Relaxed structures from a DFT study of these cases:
- bis(ethylbenzene)molybdenum adsorbed on a full inhibitor layer of acetylacetone (enol) (bound by Hacac + OH* → C5H7O2* + H2O; 3.6 per nm²) on amorphous Al2O3 with 7.2 OH per nm²
- the reaction [C5H7O2]* + Mo(PhEt)2 → [C5H7O2]Mo(PhEt)* + PhEt (Mo(PhEt)2 = bis(ethylbenzene)molybdenum) at a full inhibitor layer of acetylacetone (enol) (bound by Hacac + OH* → C5H7O2* + H2O; 3.6 per nm²) on amorphous Al2O3 with 7.2 OH per nm²
- the reaction O-H* + Mo(PhEt)2 → O-Mo(PhEt)(PhEt·H)* (Mo(PhEt)2 = bis(ethylbenzene)molybdenum) at a full inhibitor layer of acetylacetone (enol) (bound by Hacac + OH* → C5H7O2* + H2O; 3.6 per nm²) on amorphous Al2O3 with 7.2 OH per nm²
- bis(ethylbenzene)molybdenum adsorbed on a full inhibitor layer of acetylacetone (enol) (bound by Hacac + OH* → C5H7O2* + H2O; 3.6 per nm²), less one molecule per cell, on amorphous Al2O3 with 7.2 OH per nm²
- the reaction [C5H7O2]* + Mo(PhEt)2 → [C5H7O2]Mo(PhEt)* + PhEt (Mo(PhEt)2 = bis(ethylbenzene)molybdenum) at a full inhibitor layer of acetylacetone (enol) (bound by Hacac + OH* → C5H7O2* + H2O; 3.6 per nm²), less one molecule per cell, on amorphous Al2O3 with 7.2 OH per nm²
- the reaction O-H* + Mo(PhEt)2 → O-Mo(PhEt)(PhEt·H)* (Mo(PhEt)2 = bis(ethylbenzene)molybdenum) at a full inhibitor layer of acetylacetone (enol) (bound by Hacac + OH* → C5H7O2* + H2O; 3.6 per nm²), less one molecule per cell, on amorphous Al2O3 with 7.2 OH per nm²

They can include metastable forms and reference structures, such as a clean host or a free molecule. Learned potentials proposed many of the starting structures, and made any amorphous part.

A slab (Al36C36H58MoO65), relaxed in r2SCAN+rVV10 with the first 52 atoms held:
196
Lattice="10.3634 0 0 -0.0736 10.699 0 0 0 32.5" pbc="T T F"
H 0.559 4.656 6
H 9.607 0.713 6.199
H 5.632 10.403 6.731
O 0.467 5.129 6.829
O 9.748 10.666 6.761
H 9.216 6.821 7.071
O 5.081 10.394 7.52
H 5.85 3.325 7.611
H 1.074 0.032 7.696
O 8.667 6.339 7.703
O 9.895 2.857 7.856
O 7.309 9.059 7.923
O 7.394 1.112 8.008
O 5.21 2.731 8.013
O 2.407 3.369 8.13
Al 9.449 4.684 8.081
Al 1.776 5.05 8.104
O 2.843 6.349 8.106
Al 8.641 10.293 8.097
O 1.708 0.529 8.281
Al 1.059 2.227 8.485
Al 5.694 1.061 8.626
O 7.882 4.029 8.639
O 9.609 8.793 8.656
Al 8.473 2.212 8.85
Al 5.698 9.097 8.78
Al 8.071 7.672 8.858
O 3.776 9.044 9.201
Al 3.864 3.176 9.336
O 0.419 4.942 9.326
O 9.387 0.712 9.424
Al 3.141 7.388 9.432
O 4.031 1.361 9.509
O 6.329 7.542 9.528
Al 2.936 10.63 9.5
O 5.972 10.427 9.972
Al 6.879 4.149 10.114
O 0.801 2.328 10.245
O 5.134 4.168 10.174
Al 10.305 8.272 10.16
O 1.593 7.613 10.329
O 9.011 7.104 10.36
O 7.605 2.534 10.503
O 2.728 4.054 10.619
Al 0.226 0.58 10.739
O 4.096 6.629 10.674
Al 0.954 4.024 10.781
O 1.936 10.629 10.955
O 7.274 5.504 11.122
Al 5.875 6.843 11.183
O 9.971 9.604 11.252
Al 4.009 4.947 11.604
Al 5.911 10.119 11.647
Al 8.883 5.949 11.724
O 10.024 4.577 11.921
Al 8.034 1.824 12.086
Al 1.999 7.263 12.056
O 9.724 1.273 12.223
O 6.419 8.441 12.207
O 2.478 5.646 12.537
O 4.412 10.495 12.518
O 6.879 0.587 12.581
O 5.232 5.975 12.608
O 0.272 7.408 12.625
O 4.558 3.528 12.721
Al 2.56 10.413 12.689
Al 10.101 9.116 12.892
O 2.731 8.549 13.025
O 7.732 3.162 13.188
O 2.361 1.379 13.383
O 8.619 5.927 13.596
O 0.836 10.24 13.584
Al 6.058 3.29 13.737
Al 0.33 1.224 13.765
Al 3.544 2.566 13.82
Al 9.567 4.307 13.795
Al 7.116 8.445 13.891
O 0.386 2.983 14.015
O 8.874 8.539 14.004
Al 5.397 0.195 14.052
Al 2.292 5.321 14.261
Al 5.168 6.1 14.306
Al 10.016 6.998 14.39
O 5.113 1.878 14.475
H 1.213 3.263 14.497
O 0.584 5.494 14.54
O 2.751 3.762 14.794
O 3.515 6.561 14.815
O 6.52 7.106 14.847
O 6.709 9.947 14.77
O 6.035 4.651 14.853
Al 2.91 8.305 14.854
O 3.943 9.9 14.95
O 9.359 1.105 15.067
O 1.046 8.084 15.129
O 8.692 4.133 15.447
Al 7.551 5.566 15.355
H 0.614 8.867 15.522
Al 8.019 10.644 15.794
H 3.976 10.122 15.914
O 9.057 6.68 16.074
O 7.397 1.584 16.245
Al 8.981 2.563 16.188
O 9.547 9.714 16.44
O 0.415 2.647 16.724
O 3.158 8.372 16.684
H 1.574 0.064 16.793
H 6.693 1.708 16.886
H 1 5.614 16.893
H 2.801 3.574 16.951
O 6.799 5.632 17.111
H 1.107 7.332 17.144
C 9.521 6.452 17.277
H 3.013 5.92 17.392
H 4.728 6.173 17.549
C 0.615 6.436 17.507
O 7.199 9.966 17.452
O 4.139 0.122 17.565
C 9.986 10.159 17.572
H 2.917 1.994 17.658
C 1.082 10.343 17.708
C 0.994 2.901 17.832
C 2.48 2.988 17.816
C 3.59 7.939 17.8
H 1.575 9.387 17.879
O 8.522 2.885 18.042
C 3.758 6.463 17.962
C 7.353 5.827 18.226
C 8.703 6.161 18.35
H 1.382 0.299 18.548
H 0.847 6.247 18.554
C 7.79 10.109 18.565
C 9.155 10.412 18.649
H 2.871 3.398 18.748
C 3.979 10.237 18.659
C 3.868 8.824 18.838
C 0.287 3.054 19.029
H 3.724 6.158 19.007
C 9.26 2.982 19.073
H 9.166 6.083 19.324
H 5.813 4.855 19.355
C 6.53 5.667 19.469
H 5.968 6.592 19.634
H 9.596 10.67 19.601
H 6.236 9.203 19.701
H 4.653 1.286 19.762
H 4.012 8.417 19.831
C 7.017 9.95 19.833
C 4.029 0.404 19.907
H 10.282 7.921 19.946
H 0.838 3.186 19.951
H 6.601 0.199 20.07
H 3.004 0.76 20.058
H 7.498 3.098 20.286
H 7.162 5.498 20.338
C 8.572 2.976 20.41
H 1.62 9.57 20.688
H 7.673 9.687 20.664
H 4.259 10.566 20.806
H 8.761 2.017 20.903
H 3.299 6.399 21.04
C 10.276 8.27 20.971
H 8.967 3.757 21.065
H 1.406 4.793 21.266
C 0.865 9.23 21.39
H 8.581 7.049 21.573
H 1.206 1.551 21.679
C 9.31 7.788 21.887
C 2.808 6.277 21.999
H 4.327 8.501 21.987
C 1.734 5.364 22.128
H 5.799 6.47 22.283
H 2.795 10.626 22.643
C 0.869 9.72 22.722
C 1.378 1.485 22.757
Mo 1.018 7.431 22.776
H 6.572 7.957 22.84
H 2.082 2.27 23.038
C 5.75 7.267 23.029
C 4.407 7.993 22.953
C 1.905 0.097 23.131
C 3.241 7.059 23.106
C 9.308 8.259 23.224
H 0.426 1.683 23.255
C 1.064 5.23 23.369
H 0.226 4.549 23.465
C 10.265 9.22 23.634
H 4.354 8.77 23.721
H 8.591 7.87 23.937
H 5.896 6.811 24.011
H 2.079 0.039 24.21
C 2.578 6.896 24.349
C 1.487 6 24.482
H 10.271 9.573 24.66
H 2.89 7.493 25.199
H 0.977 5.907 25.433

A slab (Al36C36H58MoO65), relaxed in r2SCAN+rVV10 with the first 52 atoms held:
196
Lattice="10.3634 0 0 -0.0736 10.699 0 0 0 32.5" pbc="T T F"
H 0.559 4.656 6
H 9.607 0.713 6.199
H 5.632 10.403 6.731
O 0.467 5.129 6.829
O 9.748 10.666 6.761
H 9.216 6.821 7.071
O 5.081 10.394 7.52
H 5.85 3.325 7.611
H 1.074 0.032 7.696
O 8.667 6.339 7.703
O 9.895 2.857 7.856
O 7.309 9.059 7.923
O 7.394 1.112 8.008
O 5.21 2.731 8.013
O 2.407 3.369 8.13
Al 9.449 4.684 8.081
Al 1.776 5.05 8.104
O 2.843 6.349 8.106
Al 8.641 10.293 8.097
O 1.708 0.529 8.281
Al 1.059 2.227 8.485
Al 5.694 1.061 8.626
O 7.882 4.029 8.639
O 9.609 8.793 8.656
Al 8.473 2.212 8.85
Al 5.698 9.097 8.78
Al 8.071 7.672 8.858
O 3.776 9.044 9.201
Al 3.864 3.176 9.336
O 0.419 4.942 9.326
O 9.387 0.712 9.424
Al 3.141 7.388 9.432
O 4.031 1.361 9.509
O 6.329 7.542 9.528
Al 2.936 10.63 9.5
O 5.972 10.427 9.972
Al 6.879 4.149 10.114
O 0.801 2.328 10.245
O 5.134 4.168 10.174
Al 10.305 8.272 10.16
O 1.593 7.613 10.329
O 9.011 7.104 10.36
O 7.605 2.534 10.503
O 2.728 4.054 10.619
Al 0.226 0.58 10.739
O 4.096 6.629 10.674
Al 0.954 4.024 10.781
O 1.936 10.629 10.955
O 7.274 5.504 11.122
Al 5.875 6.843 11.183
O 9.971 9.604 11.252
Al 4.009 4.947 11.604
Al 5.912 10.121 11.648
Al 8.883 5.947 11.723
O 10.026 4.577 11.921
Al 8.037 1.825 12.086
Al 2 7.263 12.056
O 9.726 1.276 12.22
O 6.421 8.442 12.208
O 2.476 5.645 12.539
O 4.416 10.497 12.526
O 6.884 0.587 12.581
O 5.232 5.973 12.606
O 0.273 7.411 12.625
O 4.56 3.525 12.72
Al 2.563 10.414 12.688
Al 10.104 9.119 12.892
O 2.734 8.55 13.023
O 7.735 3.164 13.187
O 2.368 1.378 13.388
O 8.622 5.928 13.594
O 0.837 10.245 13.581
Al 6.061 3.293 13.733
Al 0.331 1.229 13.762
Al 3.552 2.564 13.823
Al 9.564 4.306 13.798
Al 7.118 8.447 13.893
O 0.392 2.988 14.012
O 8.879 8.549 14.013
Al 5.409 0.193 14.06
Al 2.292 5.319 14.264
Al 5.169 6.099 14.304
Al 10.019 6.999 14.386
O 5.126 1.879 14.479
H 1.22 3.265 14.494
O 0.585 5.496 14.552
O 2.756 3.76 14.795
O 3.518 6.557 14.811
O 6.518 7.108 14.844
O 6.726 9.952 14.776
O 6.035 4.651 14.851
Al 2.918 8.3 14.852
O 9.349 1.118 15.048
O 3.964 9.88 14.961
O 1.054 8.09 15.121
O 8.688 4.128 15.45
Al 7.545 5.564 15.364
H 0.632 8.884 15.505
Al 8.063 10.616 15.797
H 4.013 10.085 15.929
O 9.036 6.7 16.054
Al 8.986 2.561 16.202
O 7.444 1.518 16.345
O 9.637 9.766 16.438
O 0.43 2.625 16.724
O 3.165 8.338 16.689
H 1.606 0.187 16.881
H 2.832 3.521 16.933
H 6.76 1.628 17.008
H 0.911 5.659 16.996
O 6.787 5.632 17.114
H 1.084 7.386 17.107
C 9.467 6.583 17.282
H 2.898 5.894 17.378
O 7.281 9.795 17.433
C 0.553 6.543 17.536
O 4.236 0.042 17.569
H 4.617 6.045 17.585
C 10.049 10.145 17.605
H 2.936 1.948 17.665
C 1.02 2.88 17.828
C 2.508 2.948 17.806
C 3.57 7.879 17.805
H 1.662 9.421 17.828
C 1.138 10.371 17.759
O 8.551 2.943 18.044
C 3.655 6.392 17.971
C 7.3 5.959 18.221
C 8.618 6.396 18.352
H 0.765 6.432 18.596
C 7.863 9.85 18.555
H 1.428 0.25 18.657
H 2.903 3.37 18.732
C 4.101 10.151 18.662
C 9.197 10.267 18.688
C 3.898 8.747 18.842
C 0.322 3.042 19.031
H 3.566 6.093 19.017
C 9.294 2.996 19.075
H 9.042 6.462 19.343
H 5.919 4.872 19.434
C 6.469 5.814 19.457
H 5.74 6.626 19.483
H 6.209 8.919 19.531
H 5.078 1.067 19.75
H 9.612 10.463 19.668
H 4.046 8.329 19.831
C 7.138 9.417 19.792
C 4.308 0.309 19.907
H 3.361 0.839 20.049
H 0.877 3.167 19.951
H 7.862 2.181 20.411
C 8.591 2.995 20.402
H 7.08 5.883 20.355
H 7.776 8.755 20.382
H 6.913 10.286 20.416
H 8.034 3.925 20.531
H 0.086 5.369 20.54
H 1.643 7.34 20.515
H 4.443 10.438 20.812
H 4.168 4.842 21.069
H 9.287 2.875 21.231
H 1.198 10.167 21.212
C 0.26 5.936 21.447
C 1.151 7.04 21.436
H 2.584 2.954 21.459
H 5.074 6.971 21.863
H 3.146 8.79 21.906
C 3.773 4.665 22.064
C 1.576 10.234 22.235
H 2.303 0.408 22.299
C 2.871 3.598 22.284
H 6.808 5.244 22.565
C 1.433 7.755 22.63
C 2.33 8.958 22.615
H 9.315 4.703 22.671
C 9.991 5.549 22.655
C 5.162 6.617 22.896
H 7.326 6.899 22.908
H 0.723 10.394 22.9
Mo 1.882 5.537 22.99
C 4.158 5.528 23.128
C 6.59 6.134 23.159
H 4.933 7.471 23.54
C 2.335 3.38 23.576
H 2.785 9.075 23.603
H 1.624 2.579 23.74
C 0.794 7.35 23.834
C 10.261 6.257 23.851
H 6.723 5.866 24.21
C 3.628 5.286 24.423
C 2.719 4.223 24.649
H 9.784 5.959 24.777
H 1.014 7.884 24.753
H 3.906 5.942 25.242
H 2.307 4.064 25.638

A slab (Al36C36H58MoO65), relaxed in r2SCAN+rVV10 with the first 52 atoms held:
196
Lattice="10.3634 0 0 -0.0736 10.699 0 0 0 32.5" pbc="T T F"
H 0.559 4.656 6
H 9.607 0.713 6.199
H 5.632 10.403 6.731
O 0.467 5.129 6.829
O 9.748 10.666 6.761
H 9.216 6.821 7.071
O 5.081 10.394 7.52
H 5.85 3.325 7.611
H 1.074 0.032 7.696
O 8.667 6.339 7.703
O 9.895 2.857 7.856
O 7.309 9.059 7.923
O 7.394 1.112 8.008
O 5.21 2.731 8.013
O 2.407 3.369 8.13
Al 9.449 4.684 8.081
Al 1.776 5.05 8.104
O 2.843 6.349 8.106
Al 8.641 10.293 8.097
O 1.708 0.529 8.281
Al 1.059 2.227 8.485
Al 5.694 1.061 8.626
O 7.882 4.029 8.639
O 9.609 8.793 8.656
Al 8.473 2.212 8.85
Al 5.698 9.097 8.78
Al 8.071 7.672 8.858
O 3.776 9.044 9.201
Al 3.864 3.176 9.336
O 0.419 4.942 9.326
O 9.387 0.712 9.424
Al 3.141 7.388 9.432
O 4.031 1.361 9.509
O 6.329 7.542 9.528
Al 2.936 10.63 9.5
O 5.972 10.427 9.972
Al 6.879 4.149 10.114
O 0.801 2.328 10.245
O 5.134 4.168 10.174
Al 10.305 8.272 10.16
O 1.593 7.613 10.329
O 9.011 7.104 10.36
O 7.605 2.534 10.503
O 2.728 4.054 10.619
Al 0.226 0.58 10.739
O 4.096 6.629 10.674
Al 0.954 4.024 10.781
O 1.936 10.629 10.955
O 7.274 5.504 11.122
Al 5.875 6.843 11.183
O 9.971 9.604 11.252
Al 4.009 4.947 11.604
Al 5.911 10.12 11.647
Al 8.882 5.947 11.722
O 10.024 4.575 11.92
Al 8.035 1.824 12.087
Al 2.001 7.264 12.055
O 9.725 1.274 12.222
O 6.42 8.443 12.209
O 2.478 5.646 12.536
O 4.416 10.501 12.52
O 6.884 0.584 12.584
O 5.232 5.974 12.608
O 0.275 7.412 12.624
O 4.559 3.529 12.723
Al 2.564 10.416 12.69
Al 10.104 9.12 12.893
O 2.733 8.55 13.022
O 7.733 3.164 13.188
O 2.365 1.381 13.386
O 8.62 5.928 13.591
O 0.837 10.245 13.585
Al 6.059 3.297 13.737
Al 0.328 1.228 13.766
Al 3.55 2.564 13.824
Al 9.56 4.304 13.796
Al 7.119 8.449 13.894
O 0.386 2.986 14.018
O 8.878 8.546 14.007
Al 5.411 0.196 14.055
Al 2.293 5.319 14.259
Al 5.167 6.102 14.306
Al 10.019 6.998 14.381
O 5.125 1.88 14.477
H 1.217 3.266 14.494
O 0.583 5.492 14.538
O 2.753 3.76 14.795
O 3.515 6.559 14.815
O 6.518 7.11 14.844
O 6.724 9.951 14.784
O 6.033 4.654 14.858
Al 2.915 8.304 14.851
O 3.957 9.889 14.944
O 9.35 1.118 15.06
O 1.054 8.08 15.13
O 8.684 4.132 15.45
Al 7.544 5.569 15.364
H 0.624 8.868 15.518
Al 8.056 10.622 15.806
H 4.001 10.112 15.91
O 9.044 6.695 16.048
Al 8.976 2.565 16.204
O 7.429 1.53 16.33
O 9.621 9.75 16.434
O 0.411 2.639 16.746
O 3.179 8.359 16.685
H 1.555 0.294 16.817
H 0.965 5.702 16.794
H 2.801 3.594 16.949
H 6.733 1.641 16.981
O 6.788 5.664 17.122
H 1.098 7.382 17.235
C 9.498 6.525 17.262
H 2.927 5.942 17.445
O 4.245 0.108 17.503
C 0.589 6.457 17.49
O 7.284 9.839 17.47
H 4.649 6.106 17.618
C 10.058 10.168 17.58
H 2.903 2.017 17.66
H 1.702 9.486 17.669
C 1.146 10.421 17.685
C 0.99 2.95 17.841
C 2.478 3.015 17.819
C 3.601 7.938 17.809
O 8.522 2.954 18.041
C 3.692 6.458 18.013
C 7.323 5.968 18.225
C 8.664 6.332 18.342
H 0.799 6.153 18.511
H 1.464 0.26 18.599
C 7.888 9.918 18.58
C 4.126 10.234 18.607
H 2.881 3.428 18.745
C 9.23 10.32 18.677
C 3.937 8.835 18.819
C 0.283 3.188 19.026
C 9.254 3.114 19.067
H 3.625 6.188 19.068
H 9.109 6.358 19.326
H 5.828 5.038 19.45
C 6.489 5.905 19.467
H 5.862 6.8 19.491
H 6.226 9.069 19.622
H 9.669 10.526 19.644
H 5.174 1.114 19.69
H 1.51 7.764 19.748
C 4.346 0.417 19.834
H 4.056 8.45 19.826
C 7.183 9.53 19.845
H 3.438 1.025 19.917
H 0.833 3.388 19.936
H 7.557 3.606 20.272
C 8.542 3.158 20.388
H 7.107 5.903 20.364
H 7.815 8.851 20.424
H 7.017 10.417 20.463
H 8.397 2.127 20.726
C 1.096 7.988 20.722
H 2.006 9.946 20.786
H 4.403 10.558 20.762
H 3.005 4.566 20.984
H 0.13 6.057 20.982
H 9.114 3.681 21.155
H 4.49 6.515 21.245
C 1.384 9.236 21.318
C 0.312 7.035 21.416
H 0.384 1.38 21.574
H 3.926 2.4 21.843
H 5.089 3.707 22.1
C 3.02 4.367 22.061
C 4.061 6.673 22.227
H 2.035 3.966 22.322
C 4.101 3.333 22.382
H 4.942 8.641 22.472
C 0.89 9.562 22.609
C 0.269 1.271 22.656
C 10.154 7.352 22.696
C 3.24 5.66 22.794
Mo 2.053 7.6 22.759
H 9.596 0.988 22.854
C 4.317 7.878 22.924
H 2.264 0.51 22.968
H 0.447 2.247 23.114
C 1.235 0.217 23.199
H 9.552 6.629 23.234
C 0.076 8.611 23.282
H 4.123 3.113 23.451
C 2.697 5.874 24.089
C 3.75 8.089 24.203
H 1.157 0.16 24.289
H 10.053 8.844 24.269
H 2.069 5.11 24.535
H 3.93 9.017 24.733
C 2.941 7.083 24.788
H 2.506 7.237 25.768

A slab (Al36C20H38O65), relaxed in r2SCAN+rVV10 with the first 52 atoms held:
159
Lattice="10.3634 0 0 -0.0736 10.699 0 0 0 30" pbc="T T F"
H 0.559 4.656 6
H 9.607 0.713 6.199
H 5.632 10.403 6.731
O 0.467 5.129 6.829
O 9.748 10.666 6.761
H 9.216 6.821 7.071
O 5.081 10.394 7.52
H 5.85 3.325 7.611
H 1.074 0.032 7.696
O 8.667 6.339 7.703
O 9.895 2.857 7.856
O 7.309 9.059 7.923
O 7.394 1.112 8.008
O 5.21 2.731 8.013
O 2.407 3.369 8.13
Al 9.449 4.684 8.081
Al 1.776 5.05 8.104
O 2.843 6.349 8.106
Al 8.641 10.293 8.097
O 1.708 0.529 8.281
Al 1.059 2.227 8.485
Al 5.694 1.061 8.626
O 7.882 4.029 8.639
O 9.609 8.793 8.656
Al 8.473 2.212 8.85
Al 5.698 9.097 8.78
Al 8.071 7.672 8.858
O 3.776 9.044 9.201
Al 3.864 3.176 9.336
O 0.419 4.942 9.326
O 9.387 0.712 9.424
Al 3.141 7.388 9.432
O 4.031 1.361 9.509
O 6.329 7.542 9.528
Al 2.936 10.63 9.5
O 5.972 10.427 9.972
Al 6.879 4.149 10.114
O 0.801 2.328 10.245
O 5.134 4.168 10.174
Al 10.305 8.272 10.16
O 1.593 7.613 10.329
O 9.011 7.104 10.36
O 7.605 2.534 10.503
O 2.728 4.054 10.619
Al 0.226 0.58 10.739
O 4.096 6.629 10.674
Al 0.954 4.024 10.781
O 1.936 10.629 10.955
O 7.274 5.504 11.122
Al 5.875 6.843 11.183
O 9.971 9.604 11.252
Al 4.009 4.947 11.604
Al 5.908 10.122 11.649
Al 8.882 5.947 11.722
O 10.027 4.578 11.922
Al 8.034 1.827 12.087
Al 2.003 7.266 12.059
O 9.724 1.275 12.222
O 6.417 8.442 12.204
O 2.476 5.644 12.535
O 4.409 10.492 12.531
O 6.876 0.593 12.579
O 5.234 5.972 12.606
O 0.278 7.414 12.628
O 4.557 3.528 12.725
Al 2.556 10.411 12.69
Al 10.1 9.119 12.891
O 2.737 8.55 13.034
O 7.73 3.163 13.189
O 2.359 1.379 13.382
O 8.623 5.932 13.591
O 0.835 10.241 13.583
Al 6.058 3.289 13.742
Al 0.33 1.226 13.764
Al 3.542 2.566 13.819
Al 9.572 4.316 13.797
Al 7.116 8.443 13.887
O 0.383 2.985 14.022
O 8.874 8.543 14.002
Al 5.392 0.196 14.061
Al 2.292 5.318 14.259
Al 5.171 6.096 14.304
Al 10.017 7.002 14.389
O 5.107 1.879 14.48
H 1.215 3.263 14.5
O 0.586 5.5 14.546
O 2.746 3.757 14.796
O 3.518 6.553 14.804
O 6.519 7.106 14.842
O 6.706 9.947 14.762
O 6.036 4.65 14.859
Al 2.919 8.295 14.866
O 3.945 9.901 14.982
O 9.355 1.1 15.054
O 1.053 8.09 15.133
O 8.699 4.142 15.445
Al 7.549 5.568 15.367
H 0.625 8.884 15.507
Al 8.011 10.654 15.783
H 3.992 10.081 15.949
O 9.045 6.695 16.062
O 7.392 1.602 16.22
Al 8.985 2.566 16.175
O 9.531 9.719 16.447
O 0.419 2.593 16.725
O 3.201 8.329 16.692
H 1.494 10.692 16.85
H 6.701 1.734 16.872
H 2.831 3.44 16.935
H 0.92 5.605 16.995
O 6.79 5.659 17.118
H 1.101 7.331 17.087
H 2.929 5.832 17.278
C 9.485 6.544 17.285
O 7.173 10.008 17.424
H 4.642 6.02 17.5
C 0.572 6.495 17.53
C 9.963 10.107 17.599
H 2.881 1.89 17.731
O 4.089 0.01 17.795
C 0.994 2.88 17.828
C 2.482 2.908 17.824
C 3.549 7.814 17.805
C 1.06 10.265 17.754
C 3.67 6.325 17.897
H 1.537 9.3 17.922
O 8.522 2.909 18.01
C 7.305 5.971 18.228
C 8.643 6.343 18.359
H 1.363 0.207 18.602
H 0.793 6.393 18.589
C 7.743 10.13 18.551
H 2.879 3.352 18.737
C 9.12 10.341 18.676
C 3.866 10.051 18.837
H 3.589 5.975 18.926
C 3.777 8.624 18.911
C 0.28 3.121 19.008
C 9.252 3.062 19.041
H 9.08 6.373 19.347
H 5.811 5.021 19.432
C 6.449 5.904 19.455
H 5.796 6.781 19.462
H 9.552 10.578 19.638
H 6.194 9.235 19.689
H 6.376 0.277 19.846
C 6.897 10.063 19.779
H 0.824 3.304 19.924
H 3.858 8.155 19.885
C 3.801 0.107 20.15
H 4.254 1.094 20.067
H 7.556 3.576 20.235
H 2.734 0.245 20.357
C 8.533 3.113 20.357
H 7.053 5.919 20.361
H 8.367 2.084 20.692
H 7.497 9.959 20.682
H 4.152 10.262 20.994
H 9.108 3.629 21.124

A slab (Al36C20H38O65), relaxed in r2SCAN+rVV10 with the first 52 atoms held:
159
Lattice="10.3634 0 0 -0.0736 10.699 0 0 0 30" pbc="T T F"
H 0.559 4.656 6
H 9.607 0.713 6.199
H 5.632 10.403 6.731
O 0.467 5.129 6.829
O 9.748 10.666 6.761
H 9.216 6.821 7.071
O 5.081 10.394 7.52
H 5.85 3.325 7.611
H 1.074 0.032 7.696
O 8.667 6.339 7.703
O 9.895 2.857 7.856
O 7.309 9.059 7.923
O 7.394 1.112 8.008
O 5.21 2.731 8.013
O 2.407 3.369 8.13
Al 9.449 4.684 8.081
Al 1.776 5.05 8.104
O 2.843 6.349 8.106
Al 8.641 10.293 8.097
O 1.708 0.529 8.281
Al 1.059 2.227 8.485
Al 5.694 1.061 8.626
O 7.882 4.029 8.639
O 9.609 8.793 8.656
Al 8.473 2.212 8.85
Al 5.698 9.097 8.78
Al 8.071 7.672 8.858
O 3.776 9.044 9.201
Al 3.864 3.176 9.336
O 0.419 4.942 9.326
O 9.387 0.712 9.424
Al 3.141 7.388 9.432
O 4.031 1.361 9.509
O 6.329 7.542 9.528
Al 2.936 10.63 9.5
O 5.972 10.427 9.972
Al 6.879 4.149 10.114
O 0.801 2.328 10.245
O 5.134 4.168 10.174
Al 10.305 8.272 10.16
O 1.593 7.613 10.329
O 9.011 7.104 10.36
O 7.605 2.534 10.503
O 2.728 4.054 10.619
Al 0.226 0.58 10.739
O 4.096 6.629 10.674
Al 0.954 4.024 10.781
O 1.936 10.629 10.955
O 7.274 5.504 11.122
Al 5.875 6.843 11.183
O 9.971 9.604 11.252
Al 4.009 4.947 11.604
Al 5.906 10.121 11.649
Al 8.881 5.947 11.723
O 10.028 4.578 11.923
Al 8.033 1.827 12.088
Al 2.003 7.267 12.06
O 9.723 1.275 12.222
O 6.417 8.443 12.203
O 2.475 5.644 12.534
O 4.408 10.489 12.534
O 6.872 0.595 12.579
O 5.234 5.972 12.605
O 0.28 7.417 12.63
O 4.557 3.529 12.725
Al 2.553 10.411 12.691
Al 10.099 9.12 12.892
O 2.736 8.55 13.039
O 7.727 3.163 13.188
O 2.357 1.381 13.379
O 8.625 5.934 13.589
O 0.836 10.242 13.582
Al 6.057 3.288 13.743
Al 0.327 1.224 13.766
Al 3.539 2.567 13.819
Al 9.577 4.321 13.798
Al 7.116 8.445 13.886
O 0.38 2.983 14.031
O 8.874 8.544 14.003
Al 5.392 0.198 14.058
Al 2.292 5.318 14.259
Al 5.171 6.097 14.302
Al 10.015 7.005 14.391
O 5.103 1.879 14.481
H 1.215 3.261 14.504
O 0.588 5.504 14.545
O 2.744 3.758 14.797
O 3.518 6.554 14.802
O 6.519 7.107 14.839
O 6.702 9.948 14.76
O 6.037 4.651 14.857
Al 2.918 8.294 14.872
O 3.945 9.901 14.99
O 9.354 1.091 15.055
O 1.049 8.094 15.139
O 8.704 4.147 15.442
Al 7.549 5.569 15.365
H 0.624 8.883 15.523
Al 7.996 10.666 15.788
H 3.995 10.068 15.955
O 9.043 6.694 16.062
O 7.387 1.628 16.195
Al 8.991 2.568 16.166
O 9.488 9.715 16.481
O 0.419 2.571 16.727
O 3.202 8.326 16.701
H 6.697 1.773 16.845
H 2.842 3.366 16.937
H 1.47 10.605 16.919
H 0.895 5.566 17.037
O 6.788 5.658 17.112
H 1.105 7.294 17.059
H 2.927 5.791 17.194
C 9.478 6.546 17.287
O 7.118 10.064 17.419
H 4.633 5.984 17.463
C 0.564 6.484 17.535
C 9.907 10.095 17.641
H 2.859 1.833 17.78
C 0.992 2.859 17.833
C 2.48 2.861 17.836
C 3.649 6.271 17.843
C 3.519 7.762 17.802
C 1.004 10.216 17.824
O 3.944 10.662 17.948
O 8.519 2.922 17.997
H 1.454 9.245 18.034
C 7.295 5.976 18.223
C 8.631 6.355 18.359
H 0.786 6.418 18.597
C 7.669 10.197 18.554
H 1.306 0.178 18.658
H 2.88 3.322 18.739
C 9.05 10.362 18.7
H 3.547 5.889 18.859
C 3.71 8.522 18.949
C 3.773 9.953 18.95
C 0.274 3.123 19.004
C 9.245 3.087 19.029
H 9.064 6.391 19.348
H 5.795 5.024 19.414
C 6.43 5.909 19.443
H 5.774 6.785 19.443
H 6.201 0.357 19.719
H 6.154 9.306 19.732
H 9.472 10.603 19.666
C 6.792 10.191 19.761
H 0.815 3.312 19.922
H 3.765 8.008 19.902
H 3.961 0.974 20.243
H 7.48 3.44 20.185
C 8.525 3.185 20.344
C 3.583 10.629 20.299
H 7.025 5.924 20.354
H 2.522 10.591 20.567
H 7.367 10.211 20.686
H 8.567 2.209 20.839
H 8.996 3.91 21.01
H 4.131 10.12 21.095
